Relaxed structures from a DFT study of these cases:
- tricarbonyl(1,3-cyclohexadiene)ruthenium adsorbed on amorphous TiO2 with 4.1 OH per nm²
- the reaction O-H* + Ru(chd)(CO)3 → O-Ru(CO)3(chd·H)* (Ru(chd)(CO)3 = tricarbonyl(1,3-cyclohexadiene)ruthenium) on amorphous TiO2 with 4.1 OH per nm²
- the reaction Ru(chd)(CO)3 → Ru(chd)(CO)2* + CO (Ru(chd)(CO)3 = tricarbonyl(1,3-cyclohexadiene)ruthenium) on amorphous TiO2 with 4.1 OH per nm²

They can include metastable forms and reference structures, such as a clean host or a free molecule. Learned potentials proposed many of the starting structures, and made any amorphous part.

A slab (C9H14O78RuTi36), relaxed in r2SCAN+rVV10 with the first 47 atoms held:
138
Lattice="13 0 0 -6.5 11.2583 0 0 0 32.5" pbc="T T F"
O 7.145 3.862 6
O -3.152 5.491 6.403
O 4.19 3.112 6.476
O 3.922 0.177 6.751
Ti 8.773 4.061 6.781
O -2.293 8.465 6.923
O 9.6 2.466 7.042
Ti 5.65 3.967 7.07
Ti -2.344 6.75 7.476
Ti 3.905 1.723 7.724
O 5.365 5.664 7.66
Ti -2.189 10.043 7.885
O -0.652 6.258 7.987
Ti 9.406 1.253 8.396
O 8.118 4.448 8.43
O 4.618 8.38 8.356
O 4.009 11.092 8.418
O 5.609 2.754 8.466
O 7.615 0.843 8.588
O 2.293 1.978 8.579
O -0.467 9.516 8.633
O -3.709 9.711 8.83
Ti 5.281 6.845 9.042
O 4.681 0.531 9.054
O -3.212 6.684 9.059
O 7.301 7.459 9.077
O 1.489 4.777 9.332
O 6.505 10.214 9.358
Ti 4.756 9.804 9.48
Ti 6.247 1.338 9.596
Ti 8.244 5.801 9.605
Ti 0.102 5.889 9.558
Ti -5.104 9.102 9.731
O 9.808 2.031 9.946
O 3.756 6.204 9.909
Ti 1.299 1.832 10.098
Ti 0.307 9.35 10.187
O 2.165 9.78 10.227
O -0.526 1.768 10.281
O 6.402 5.481 10.282
O 0.693 7.411 10.531
Ti 2.87 4.807 10.566
O -1.097 5.112 10.661
O 4.293 3.589 10.766
O 5.373 8.192 10.752
O -0.17 11.157 10.923
O 1.778 0.325 10.963
O 6.785 2.572 11.071
Ti 10.989 1.426 11.198
O 8.906 5.044 11.157
O 1.8 3.094 11.326
O -1.38 8.98 11.279
O 4.388 10.725 11.275
Ti 5.808 4.257 11.445
O -4.385 8.755 11.431
Ti -2.451 4.952 11.841
Ti 2.663 10.133 11.962
O 10.704 3.057 12.15
O 1.958 5.511 12.109
O 8.769 0.724 12.163
Ti 1.51 7.3 12.299
Ti -2.831 8.578 12.332
O 4.689 5.586 12.369
Ti 5.078 7.501 12.363
O 3.126 8.126 12.358
O 0.935 9.354 12.432
O -2.434 6.765 12.539
Ti -0.75 10.428 12.626
Ti 2.147 0.078 12.723
Ti 7.46 1.856 12.684
O -2.695 10.612 12.724
O 6.804 6.989 12.995
O 11.907 1.185 13.093
Ti 1.86 3.424 13.198
O 6.339 3.89 13.316
O 6.252 0.758 13.459
O 2.144 1.664 13.524
O 5.46 8.98 13.46
O -5.581 10.341 13.629
O -2.224 4.744 13.799
Ti -1.463 2.995 13.89
O 0.497 6.906 13.86
Ti 5.404 10.799 13.92
O 0.255 3.669 13.967
H 0.236 5.977 13.971
Ti 7.324 8.363 14.018
O -1.161 9.174 13.972
O 3.475 10.476 14.021
O 8.386 2.608 14.135
O -3.773 8.183 14.066
O 3.25 4.021 14.219
Ti 4.779 4.947 14.196
Ti -2.922 6.437 14.437
O 4.383 6.687 14.666
H 7.095 0.372 14.959
O 8.526 5.617 15.018
H 4.114 1.465 15.117
Ti 7.499 4.156 15.058
Ti -0.379 8.291 15.328
O 10.781 2.399 15.393
O 1.406 8.855 15.405
O -1.621 6.856 15.546
O 7.864 0.338 15.558
Ti 2.704 10.041 15.65
O 5.778 11.117 15.65
O 5.874 4.645 15.684
O 6.73 8.121 15.704
Ti 9.058 1.862 15.817
H 1.688 0.973 15.883
H -2.562 11.146 15.862
C 3.895 0.962 16.067
Ti 5.018 7.559 16.151
H 6.205 10.422 16.173
O 3.991 8.996 16.448
C 2.497 1.35 16.499
O 8.171 3.203 16.544
H 5.682 2.031 16.712
O -0.876 9.144 16.835
O 9.75 0.336 16.879
H 1.403 3.241 16.902
H 10.683 0.334 17.139
C 4.93 1.35 17.132
C 2.284 2.638 17.091
H -1.67 9.009 17.366
H 5.475 0.47 17.479
H 5.36 5.625 17.493
O 4.977 6.507 17.611
C 3.241 3.012 18.065
C 4.27 2.042 18.304
O 12.253 0.638 18.595
O -3.249 9.517 18.591
C 0.384 0.84 18.658
Ru 2.266 1.137 18.694
H 3.124 3.912 18.656
C -3.64 10.595 18.689
H 4.915 2.227 19.158
C 2.301 1.499 20.583
O 2.369 1.713 21.705

A slab (C9H14O78RuTi36), relaxed in r2SCAN+rVV10 with the first 47 atoms held:
138
Lattice="13 0 0 -6.5 11.2583 0 0 0 32.5" pbc="T T F"
O 7.145 3.862 6
O -3.152 5.491 6.403
O 4.19 3.112 6.476
O 3.922 0.177 6.751
Ti 8.773 4.061 6.781
O -2.293 8.465 6.923
O 9.6 2.466 7.042
Ti 5.65 3.967 7.07
Ti -2.344 6.75 7.476
Ti 3.905 1.723 7.724
O 5.365 5.664 7.66
Ti -2.189 10.043 7.885
O -0.652 6.258 7.987
Ti 9.406 1.253 8.396
O 8.118 4.448 8.43
O 4.618 8.38 8.356
O 4.009 11.092 8.418
O 5.609 2.754 8.466
O 7.615 0.843 8.588
O 2.293 1.978 8.579
O -0.467 9.516 8.633
O -3.709 9.711 8.83
Ti 5.281 6.845 9.042
O 4.681 0.531 9.054
O -3.212 6.684 9.059
O 7.301 7.459 9.077
O 1.489 4.777 9.332
O 6.505 10.214 9.358
Ti 4.756 9.804 9.48
Ti 6.247 1.338 9.596
Ti 8.244 5.801 9.605
Ti 0.102 5.889 9.558
Ti -5.104 9.102 9.731
O 9.808 2.031 9.946
O 3.756 6.204 9.909
Ti 1.299 1.832 10.098
Ti 0.307 9.35 10.187
O 2.165 9.78 10.227
O -0.526 1.768 10.281
O 6.402 5.481 10.282
O 0.693 7.411 10.531
Ti 2.87 4.807 10.566
O -1.097 5.112 10.661
O 4.293 3.589 10.766
O 5.373 8.192 10.752
O -0.17 11.157 10.923
O 1.778 0.325 10.963
O 6.782 2.566 11.075
Ti 10.989 1.428 11.201
O 8.907 5.04 11.154
O -1.397 8.99 11.248
O 1.806 3.08 11.343
O 4.384 10.728 11.278
Ti 5.81 4.255 11.441
O -4.383 8.772 11.434
Ti -2.45 4.953 11.843
Ti 2.659 10.13 11.963
O 1.961 5.517 12.102
O 8.763 0.726 12.167
O 10.706 3.058 12.154
Ti 1.506 7.291 12.301
Ti -2.818 8.579 12.332
O 4.687 5.59 12.355
Ti 5.063 7.505 12.359
O 3.121 8.134 12.355
O 0.927 9.364 12.43
O -2.445 6.765 12.533
Ti -0.754 10.44 12.607
Ti 2.135 0.064 12.725
Ti 7.457 1.853 12.692
O -2.696 10.629 12.732
O 6.787 6.98 13.003
O 11.904 1.182 13.099
Ti 1.864 3.376 13.21
O 6.345 3.9 13.312
O 6.246 0.75 13.469
O 5.444 8.978 13.46
O 2.125 1.624 13.588
O -5.592 10.324 13.625
O -2.218 4.752 13.801
Ti -1.458 3.001 13.894
O 0.509 6.918 13.861
O -1.199 9.098 13.88
Ti 5.389 10.792 13.918
O 0.26 3.669 13.961
Ti 7.313 8.352 14.022
O 3.453 10.473 14.028
O 8.379 2.613 14.139
H 0.333 5.982 14.05
O -3.788 8.179 14.071
O 3.294 3.974 14.171
Ti 4.784 4.959 14.176
Ti -2.916 6.445 14.439
O 4.349 6.686 14.654
H 7.065 0.381 15.018
O 8.535 5.627 15.021
Ti 7.498 4.173 15.055
H 3.799 1.763 15.327
Ti -0.427 8.339 15.309
O 10.772 2.408 15.389
O 1.353 8.888 15.462
O 7.85 0.358 15.594
O -1.631 6.886 15.564
O 5.879 4.689 15.672
O 6.699 8.122 15.708
Ti 2.686 10.051 15.661
O 5.764 11.075 15.656
Ti 9.049 1.879 15.822
Ti 4.987 7.543 16.147
H -4.271 11.167 16.057
H 6.128 10.326 16.154
C 3.804 1.396 16.346
O 3.967 8.989 16.441
O 8.153 3.219 16.544
O 1.839 5.001 16.598
O -1.027 9.379 16.663
C 2.924 0.363 16.756
H -1.958 9.576 16.815
O 9.776 0.351 16.862
H 10.731 0.378 17.028
C 2.053 3.948 17.003
H 5.112 2.896 17.14
C 4.557 2 17.4
H 5.331 5.643 17.569
O 4.961 6.534 17.633
Ru 2.352 2.221 17.784
C 0.482 1.877 17.906
H 6.069 0.631 18.013
O -0.627 1.62 18.062
C 2.911 0.1 18.17
C 5.191 1.118 18.454
H -4.373 10.696 18.528
H -1.85 10.32 18.905
C 4.202 0.06 18.963
H 5.557 1.735 19.277
C 2.634 2.814 19.575
H 3.969 0.225 20.017
O 2.863 3.118 20.654

A slab (C9H14O78RuTi36), relaxed in r2SCAN+rVV10 with the first 47 atoms held:
138
Lattice="13 0 0 -6.5 11.2583 0 0 0 32.5" pbc="T T F"
O 7.145 3.862 6
O -3.152 5.491 6.403
O 4.19 3.112 6.476
O 3.922 0.177 6.751
Ti 8.773 4.061 6.781
O -2.293 8.465 6.923
O 9.6 2.466 7.042
Ti 5.65 3.967 7.07
Ti -2.344 6.75 7.476
Ti 3.905 1.723 7.724
O 5.365 5.664 7.66
Ti -2.189 10.043 7.885
O -0.652 6.258 7.987
Ti 9.406 1.253 8.396
O 8.118 4.448 8.43
O 4.618 8.38 8.356
O 4.009 11.092 8.418
O 5.609 2.754 8.466
O 7.615 0.843 8.588
O 2.293 1.978 8.579
O -0.467 9.516 8.633
O -3.709 9.711 8.83
Ti 5.281 6.845 9.042
O 4.681 0.531 9.054
O -3.212 6.684 9.059
O 7.301 7.459 9.077
O 1.489 4.777 9.332
O 6.505 10.214 9.358
Ti 4.756 9.804 9.48
Ti 6.247 1.338 9.596
Ti 8.244 5.801 9.605
Ti 0.102 5.889 9.558
Ti -5.104 9.102 9.731
O 9.808 2.031 9.946
O 3.756 6.204 9.909
Ti 1.299 1.832 10.098
Ti 0.307 9.35 10.187
O 2.165 9.78 10.227
O -0.526 1.768 10.281
O 6.402 5.481 10.282
O 0.693 7.411 10.531
Ti 2.87 4.807 10.566
O -1.097 5.112 10.661
O 4.293 3.589 10.766
O 5.373 8.192 10.752
O -0.17 11.157 10.923
O 1.778 0.325 10.963
O 6.78 2.568 11.072
Ti 10.989 1.426 11.199
O 8.906 5.038 11.154
O 1.802 3.09 11.33
O -1.393 8.985 11.256
O 4.384 10.727 11.274
Ti 5.809 4.259 11.444
O -4.385 8.772 11.437
Ti -2.451 4.952 11.841
Ti 2.662 10.129 11.959
O 1.962 5.513 12.107
O 8.763 0.724 12.158
O 10.706 3.057 12.153
Ti 1.507 7.296 12.303
Ti -2.822 8.578 12.334
O 4.695 5.59 12.364
Ti 5.073 7.506 12.363
O 3.122 8.133 12.362
O 0.929 9.358 12.426
O -2.448 6.762 12.537
Ti -0.754 10.43 12.614
Ti 2.141 0.075 12.728
Ti 7.454 1.848 12.683
O -2.696 10.625 12.728
O 6.796 6.995 12.997
O 11.904 1.18 13.097
Ti 1.865 3.409 13.195
O 6.353 3.893 13.313
O 6.257 0.742 13.474
O 2.144 1.653 13.549
O 5.448 8.989 13.461
O -5.592 10.346 13.643
O -2.226 4.746 13.802
Ti -1.459 3.001 13.892
O 0.505 6.914 13.861
O -1.19 9.112 13.9
Ti 5.396 10.802 13.931
O 0.259 3.668 13.956
H 0.318 5.977 14.038
Ti 7.319 8.368 14.02
O 3.459 10.494 14.025
O 8.378 2.587 14.142
O -3.785 8.176 14.069
O 3.285 3.993 14.177
Ti 4.79 4.951 14.191
Ti -2.931 6.436 14.441
O 4.379 6.682 14.666
H 7.081 0.376 14.992
O 8.524 5.613 15.02
Ti 7.495 4.15 15.062
Ti -0.439 8.305 15.319
H 3.985 1.827 15.376
O 10.779 2.399 15.388
O 1.35 8.88 15.414
O 7.82 0.34 15.629
O -1.635 6.863 15.564
Ti 2.678 10.034 15.641
O 5.877 4.639 15.683
O 6.718 8.127 15.702
O 5.77 11.115 15.675
Ti 9.057 1.859 15.813
H 1.655 1.113 15.95
H 6.312 10.46 16.142
Ti 5.008 7.561 16.152
C 3.76 1.325 16.31
O 3.954 8.983 16.429
O 8.165 3.191 16.549
C 2.444 0.878 16.657
O 1.798 4.904 16.652
O -0.989 9.297 16.722
H -4.07 9.995 16.705
O 9.797 0.33 16.839
H 10.766 0.308 16.903
H -0.636 10.132 17.045
C 2.302 3.995 17.141
H 5.719 1.616 17.238
C 4.722 1.2 17.343
C -4.216 10.829 17.405
O 4.98 6.565 17.64
H 5.39 5.69 17.66
H -5.239 10.748 17.786
Ru 3.095 2.501 18.042
H -2.635 9.8 18.48
C 4.225 0.653 18.574
C -3.215 10.724 18.565
C 4.221 3.63 19.096
C 1.683 2.195 19.285
H 4.893 0.709 19.428
H -3.737 10.681 19.522
O 4.939 4.246 19.744
O 0.835 1.927 20.006

A slab (C9H14O78RuTi36), relaxed in r2SCAN+rVV10 with the first 47 atoms held:
138
Lattice="13 0 0 -6.5 11.2583 0 0 0 32.5" pbc="T T F"
O 7.145 3.862 6
O -3.152 5.491 6.403
O 4.19 3.112 6.476
O 3.922 0.177 6.751
Ti 8.773 4.061 6.781
O -2.293 8.465 6.923
O 9.6 2.466 7.042
Ti 5.65 3.967 7.07
Ti -2.344 6.75 7.476
Ti 3.905 1.723 7.724
O 5.365 5.664 7.66
Ti -2.189 10.043 7.885
O -0.652 6.258 7.987
Ti 9.406 1.253 8.396
O 8.118 4.448 8.43
O 4.618 8.38 8.356
O 4.009 11.092 8.418
O 5.609 2.754 8.466
O 7.615 0.843 8.588
O 2.293 1.978 8.579
O -0.467 9.516 8.633
O -3.709 9.711 8.83
Ti 5.281 6.845 9.042
O 4.681 0.531 9.054
O -3.212 6.684 9.059
O 7.301 7.459 9.077
O 1.489 4.777 9.332
O 6.505 10.214 9.358
Ti 4.756 9.804 9.48
Ti 6.247 1.338 9.596
Ti 8.244 5.801 9.605
Ti 0.102 5.889 9.558
Ti -5.104 9.102 9.731
O 9.808 2.031 9.946
O 3.756 6.204 9.909
Ti 1.299 1.832 10.098
Ti 0.307 9.35 10.187
O 2.165 9.78 10.227
O -0.526 1.768 10.281
O 6.402 5.481 10.282
O 0.693 7.411 10.531
Ti 2.87 4.807 10.566
O -1.097 5.112 10.661
O 4.293 3.589 10.766
O 5.373 8.192 10.752
O -0.17 11.157 10.923
O 1.778 0.325 10.963
O 6.787 2.579 11.064
Ti 10.99 1.423 11.196
O 8.905 5.045 11.156
O 1.8 3.093 11.328
O -1.358 8.97 11.331
O 4.39 10.724 11.271
Ti 5.809 4.259 11.446
O -4.421 8.733 11.432
Ti -2.45 4.943 11.837
Ti 2.667 10.14 11.96
O 1.964 5.51 12.113
O 8.772 0.719 12.165
O 10.695 3.052 12.152
Ti 1.527 7.307 12.293
Ti -2.868 8.562 12.305
O 4.697 5.594 12.374
Ti 5.097 7.506 12.368
O 3.14 8.127 12.363
O 0.948 9.345 12.437
O -2.432 6.762 12.528
Ti 2.17 0.094 12.724
Ti 7.455 1.858 12.677
Ti -0.739 10.409 12.662
O -2.698 10.556 12.749
O 6.826 6.991 12.989
O 11.926 1.19 13.073
Ti 1.887 3.435 13.201
O 6.35 3.896 13.313
O 6.241 0.78 13.446
O 5.5 8.993 13.45
O 2.223 1.676 13.522
O -5.551 10.367 13.646
O -2.187 4.749 13.788
Ti -1.449 2.991 13.883
O 0.503 6.916 13.858
Ti 5.429 10.815 13.92
O 0.28 3.641 13.968
H 0.218 5.993 13.954
Ti 7.35 8.374 14.002
O 3.512 10.49 14.028
O 8.387 2.6 14.133
O -3.732 8.202 14.052
O 3.253 4.058 14.24
Ti 4.795 4.964 14.204
O -1.036 9.329 14.15
Ti -2.902 6.437 14.429
O 4.426 6.708 14.676
H 7.112 0.345 14.956
O 8.55 5.608 15.006
Ti 7.513 4.154 15.052
O 10.781 2.403 15.377
Ti -0.282 8.251 15.367
O 1.495 8.815 15.422
O -1.595 6.852 15.517
H -3.166 11.199 15.46
O 7.877 0.318 15.56
O 5.82 11.187 15.632
O 5.894 4.648 15.685
O 6.793 8.112 15.685
Ti 2.754 10.039 15.66
Ti 9.062 1.855 15.809
H 1.354 1.517 15.874
H 6.501 10.71 16.132
Ti 5.081 7.584 16.157
C 3.323 0.649 16.282
O 4.061 9.025 16.449
C 2.222 1.514 16.519
O 8.177 3.194 16.539
O 9.779 0.341 16.877
O -0.703 8.878 17.018
H 10.716 0.316 17.12
H 5.534 2.415 17.231
H -1.415 11.129 17.222
C 4.334 0.652 17.288
H 3.734 3.823 17.51
H -1.456 8.502 17.487
H 5.446 5.673 17.551
O 5.058 6.556 17.63
C 2.3 2.265 17.733
O -3.682 8.336 17.749
C 4.79 1.959 17.896
C -3.914 9.45 17.912
H 1.406 2.813 18.016
C 3.611 2.916 18.116
Ru 2.337 0.069 18.157
C -6.028 11.215 18.518
O 5.841 11.208 18.731
H 5.31 1.757 18.834
H 3.566 3.247 19.155
C 2.979 0.249 19.954
O 3.4 0.411 21.005

A slab (C9H14O78RuTi36), relaxed in r2SCAN+rVV10 with the first 47 atoms held:
138
Lattice="13 0 0 -6.5 11.2583 0 0 0 32.5" pbc="T T F"
O 7.145 3.862 6
O -3.152 5.491 6.403
O 4.19 3.112 6.476
O 3.922 0.177 6.751
Ti 8.773 4.061 6.781
O -2.293 8.465 6.923
O 9.6 2.466 7.042
Ti 5.65 3.967 7.07
Ti -2.344 6.75 7.476
Ti 3.905 1.723 7.724
O 5.365 5.664 7.66
Ti -2.189 10.043 7.885
O -0.652 6.258 7.987
Ti 9.406 1.253 8.396
O 8.118 4.448 8.43
O 4.618 8.38 8.356
O 4.009 11.092 8.418
O 5.609 2.754 8.466
O 7.615 0.843 8.588
O 2.293 1.978 8.579
O -0.467 9.516 8.633
O -3.709 9.711 8.83
Ti 5.281 6.845 9.042
O 4.681 0.531 9.054
O -3.212 6.684 9.059
O 7.301 7.459 9.077
O 1.489 4.777 9.332
O 6.505 10.214 9.358
Ti 4.756 9.804 9.48
Ti 6.247 1.338 9.596
Ti 8.244 5.801 9.605
Ti 0.102 5.889 9.558
Ti -5.104 9.102 9.731
O 9.808 2.031 9.946
O 3.756 6.204 9.909
Ti 1.299 1.832 10.098
Ti 0.307 9.35 10.187
O 2.165 9.78 10.227
O -0.526 1.768 10.281
O 6.402 5.481 10.282
O 0.693 7.411 10.531
Ti 2.87 4.807 10.566
O -1.097 5.112 10.661
O 4.293 3.589 10.766
O 5.373 8.192 10.752
O -0.17 11.157 10.923
O 1.778 0.325 10.963
O 6.781 2.57 11.08
Ti 10.988 1.427 11.196
O 8.899 5.035 11.154
O 1.804 3.084 11.339
O -1.385 8.984 11.279
O 4.389 10.728 11.273
Ti 5.808 4.257 11.444
O -4.397 8.753 11.43
Ti -2.456 4.955 11.836
Ti 2.667 10.128 11.953
O 10.703 3.058 12.146
O 1.962 5.515 12.1
O 8.775 0.72 12.159
Ti 1.508 7.3 12.293
Ti -2.841 8.58 12.327
O 4.686 5.598 12.358
Ti 5.069 7.512 12.363
O 3.128 8.137 12.361
O 0.937 9.344 12.418
O -2.459 6.767 12.523
Ti 2.159 0.103 12.735
Ti 7.456 1.833 12.684
Ti -0.742 10.395 12.651
O -2.699 10.604 12.745
O 6.791 6.998 13.007
O 11.935 1.196 13.085
Ti 1.868 3.413 13.202
O 6.321 3.903 13.32
O 5.463 9.012 13.438
O 6.265 0.731 13.475
O 2.169 1.667 13.596
O -5.574 10.362 13.627
O -2.227 4.752 13.792
O 0.468 6.884 13.822
Ti -1.454 3.015 13.877
Ti 5.416 10.821 13.915
O 0.266 3.693 13.956
H 0.276 5.942 13.963
Ti 7.318 8.383 14.008
O -1.14 9.13 13.976
O 3.493 10.517 14.024
O 8.373 2.607 14.132
O -3.79 8.196 14.056
O 3.24 4.061 14.218
Ti 4.777 4.975 14.186
Ti -2.957 6.441 14.421
O 4.383 6.719 14.65
H 7.079 0.382 15.037
O 8.492 5.622 15.003
Ti 7.472 4.16 15.05
Ti -0.343 8.234 15.347
O 1.385 8.952 15.298
O 10.791 2.403 15.365
O 7.861 0.372 15.619
O -1.707 6.877 15.556
Ti 2.7 10.082 15.633
O 5.852 4.665 15.683
O 6.711 8.181 15.702
O 5.787 11.101 15.676
Ti 9.057 1.895 15.818
H 2.498 3.105 16.129
Ti 5.005 7.59 16.141
H 6.24 10.361 16.114
O 8.143 3.221 16.535
O 3.943 8.992 16.454
O 0.825 6.587 16.667
O 9.83 0.376 16.838
H 0.619 1.51 16.768
O -0.86 9.13 16.836
H 10.802 0.357 16.865
C 2.286 2.867 17.163
C 0.793 5.586 17.248
H -1.698 8.937 17.267
C 1.242 1.98 17.52
H 5.454 5.679 17.452
O 5.011 6.53 17.6
H 3.59 4.352 18.001
O 10.702 3.664 18.107
C -1.163 3.818 18.113
C 2.924 3.533 18.255
Ru 0.74 3.991 18.258
C 0.997 1.88 18.93
H 0.105 1.336 19.227
H 4.226 2.212 19.307
C 3.29 2.75 19.496
H 2.541 0.739 19.871
C 2.17 1.771 19.882
C 0.813 4.739 20.015
H 3.497 3.443 20.313
H 1.826 1.959 20.9
O 0.913 5.146 21.079

A slab (H6O75Ti36), relaxed in r2SCAN+rVV10 with the first 47 atoms held:
117
Lattice="13 0 0 -6.5 11.2583 0 0 0 32.5" pbc="T T F"
O 7.145 3.862 6
O -3.152 5.491 6.403
O 4.19 3.112 6.476
O 3.922 0.177 6.751
Ti 8.773 4.061 6.781
O -2.293 8.465 6.923
O 9.6 2.466 7.042
Ti 5.65 3.967 7.07
Ti -2.344 6.75 7.476
Ti 3.905 1.723 7.724
O 5.365 5.664 7.66
Ti -2.189 10.043 7.885
O -0.652 6.258 7.987
Ti 9.406 1.253 8.396
O 8.118 4.448 8.43
O 4.618 8.38 8.356
O 4.009 11.092 8.418
O 5.609 2.754 8.466
O 7.615 0.843 8.588
O 2.293 1.978 8.579
O -0.467 9.516 8.633
O -3.709 9.711 8.83
Ti 5.281 6.845 9.042
O 4.681 0.531 9.054
O -3.212 6.684 9.059
O 7.301 7.459 9.077
O 1.489 4.777 9.332
O 6.505 10.214 9.358
Ti 4.756 9.804 9.48
Ti 6.247 1.338 9.596
Ti 8.244 5.801 9.605
Ti 0.101 5.889 9.558
Ti -5.105 9.102 9.731
O 9.809 2.031 9.945
O 3.756 6.204 9.909
Ti 1.299 1.832 10.098
Ti 0.307 9.35 10.187
O 2.165 9.78 10.227
O -0.526 1.768 10.281
O 6.402 5.481 10.282
O 0.693 7.411 10.531
Ti 2.87 4.807 10.566
O -1.097 5.112 10.661
O 4.293 3.589 10.766
O 5.373 8.192 10.752
O -0.17 11.157 10.923
O 1.778 0.325 10.963
O 6.782 2.57 11.073
Ti 10.989 1.424 11.197
O 8.903 5.041 11.156
O 1.807 3.081 11.344
O -1.385 8.983 11.271
O 4.387 10.725 11.274
Ti 5.807 4.258 11.444
O -4.392 8.749 11.431
Ti -2.452 4.95 11.838
Ti 2.662 10.13 11.958
O 10.703 3.055 12.147
O 1.959 5.52 12.1
O 8.767 0.722 12.161
Ti 1.508 7.298 12.298
Ti -2.833 8.578 12.325
O 4.686 5.588 12.365
Ti 5.072 7.502 12.361
O 3.124 8.13 12.359
O 0.931 9.355 12.428
O -2.437 6.765 12.529
Ti -0.752 10.428 12.623
Ti 2.149 0.089 12.731
Ti 7.454 1.847 12.683
O -2.7 10.612 12.718
O 6.798 6.986 12.994
O 11.915 1.183 13.088
Ti 1.874 3.394 13.216
O 6.338 3.895 13.315
O 6.248 0.752 13.464
O 5.459 8.987 13.451
O 2.163 1.647 13.593
O -5.583 10.343 13.62
O -2.22 4.747 13.792
Ti -1.455 3 13.882
O 0.26 3.674 13.95
O 0.493 6.898 13.86
Ti 5.411 10.802 13.916
H 0.246 5.966 13.974
Ti 7.325 8.366 14.004
O -1.17 9.163 13.958
O 3.48 10.486 14.021
O 8.381 2.604 14.131
O -3.775 8.183 14.059
O 3.254 4.035 14.219
Ti 4.783 4.955 14.193
Ti -2.924 6.437 14.427
O 4.387 6.697 14.66
H 7.072 0.364 15.022
O 8.526 5.62 15.01
Ti 7.496 4.16 15.056
Ti -0.38 8.284 15.308
O 10.784 2.405 15.379
O 1.395 8.865 15.381
O -1.632 6.858 15.545
O 7.86 0.339 15.593
Ti 2.7 10.044 15.638
O 5.881 4.664 15.682
O 6.733 8.146 15.694
O 5.785 11.109 15.662
Ti 9.058 1.869 15.803
Ti 5.024 7.569 16.143
H 6.275 10.414 16.128
O 3.976 8.991 16.439
O 8.178 3.209 16.538
O 9.823 0.348 16.826
O -0.872 9.131 16.833
H 10.794 0.333 16.867
H -1.673 8.939 17.326
H 5.379 5.652 17.521
O 5.02 6.545 17.619

A slab (C8H14O77RuTi36), relaxed in r2SCAN+rVV10 with the first 47 atoms held:
136
Lattice="13 0 0 -6.5 11.2583 0 0 0 32.5" pbc="T T F"
O 7.145 3.862 6
O -3.152 5.491 6.403
O 4.19 3.112 6.476
O 3.922 0.177 6.751
Ti 8.773 4.061 6.781
O -2.293 8.465 6.923
O 9.6 2.466 7.042
Ti 5.65 3.967 7.07
Ti -2.344 6.75 7.476
Ti 3.905 1.723 7.724
O 5.365 5.664 7.66
Ti -2.189 10.043 7.885
O -0.652 6.258 7.987
Ti 9.406 1.253 8.396
O 8.118 4.448 8.43
O 4.618 8.38 8.356
O 4.009 11.092 8.418
O 5.609 2.754 8.466
O 7.615 0.843 8.588
O 2.293 1.978 8.579
O -0.467 9.516 8.633
O -3.709 9.711 8.83
Ti 5.281 6.845 9.042
O 4.681 0.531 9.054
O -3.212 6.684 9.059
O 7.301 7.459 9.077
O 1.489 4.777 9.332
O 6.505 10.214 9.358
Ti 4.756 9.804 9.48
Ti 6.247 1.338 9.596
Ti 8.244 5.801 9.605
Ti 0.101 5.889 9.558
Ti -5.105 9.102 9.731
O 9.809 2.031 9.945
O 3.756 6.204 9.909
Ti 1.299 1.832 10.098
Ti 0.307 9.35 10.187
O 2.165 9.78 10.227
O -0.526 1.768 10.281
O 6.402 5.481 10.282
O 0.693 7.411 10.531
Ti 2.87 4.807 10.566
O -1.097 5.112 10.661
O 4.293 3.589 10.766
O 5.373 8.192 10.752
O -0.17 11.157 10.923
O 1.778 0.325 10.963
O 6.78 2.58 11.079
Ti 10.988 1.425 11.196
O 8.903 5.036 11.153
O 1.807 3.081 11.344
O -1.365 8.97 11.329
O 4.397 10.727 11.267
Ti 5.804 4.262 11.448
O -4.43 8.731 11.429
Ti -2.452 4.949 11.837
Ti 2.673 10.127 11.952
O 1.972 5.517 12.104
O 8.787 0.718 12.158
O 10.699 3.055 12.154
Ti 1.518 7.301 12.275
Ti -2.877 8.563 12.301
O 4.68 5.603 12.364
Ti 5.067 7.516 12.36
O 3.143 8.14 12.354
O 0.954 9.338 12.422
O -2.458 6.763 12.517
Ti 2.175 0.087 12.733
Ti 7.453 1.821 12.669
Ti -0.731 10.362 12.697
O -2.702 10.538 12.777
O 6.796 6.981 13.005
O 11.942 1.197 13.079
Ti 1.886 3.394 13.216
O 6.304 3.915 13.335
O 5.485 9.001 13.444
O 6.255 0.742 13.461
O 2.208 1.648 13.585
O -5.562 10.353 13.623
O -2.192 4.761 13.791
O 0.412 6.903 13.755
Ti -1.447 3.012 13.881
H 0.287 5.958 13.946
Ti 5.449 10.826 13.91
O 0.278 3.666 13.952
O -3.772 8.2 14.04
Ti 7.322 8.361 14.002
O 3.523 10.514 14.006
O 8.356 2.611 14.121
O -0.996 9.252 14.147
O 3.252 4.052 14.233
Ti 4.773 4.976 14.189
Ti -2.931 6.444 14.419
O 4.357 6.733 14.654
H 7.097 0.333 15
Ti 7.473 4.174 15.048
O 8.517 5.615 14.994
O 1.52 8.865 15.326
O 10.77 2.422 15.367
Ti -0.231 8.166 15.399
O 7.881 0.329 15.58
O -1.701 6.915 15.553
Ti 2.758 10.078 15.62
O 5.87 4.731 15.693
O 6.717 8.116 15.694
O 5.808 11.157 15.656
Ti 9.044 1.887 15.789
Ti 5.01 7.571 16.132
H 6.267 10.458 16.144
O 0.911 6.358 16.36
O 8.15 3.217 16.529
O 4.07 9.048 16.45
O 9.832 0.388 16.836
H 10.803 0.401 16.87
O -0.585 8.922 17.017
C 1.843 6.338 17.074
H 5.433 5.625 17.443
H -1.405 8.713 17.474
O 5.075 6.503 17.655
Ru 2.991 6.392 18.515
H 1.737 9.01 18.676
C 2.961 4.542 18.919
H 0.349 6.988 19.247
O 2.787 3.461 19.27
C 2.116 8.219 19.313
H 4.188 8.869 19.365
C 1.337 7.058 19.693
C 3.458 8.161 19.742
C 3.819 7.005 20.498
H 4.881 6.85 20.667
C 1.428 6.548 21.115
H 0.983 5.551 21.162
C 2.89 6.509 21.587
H 0.821 7.188 21.767
H 3.177 5.494 21.868
H 3.021 7.126 22.483
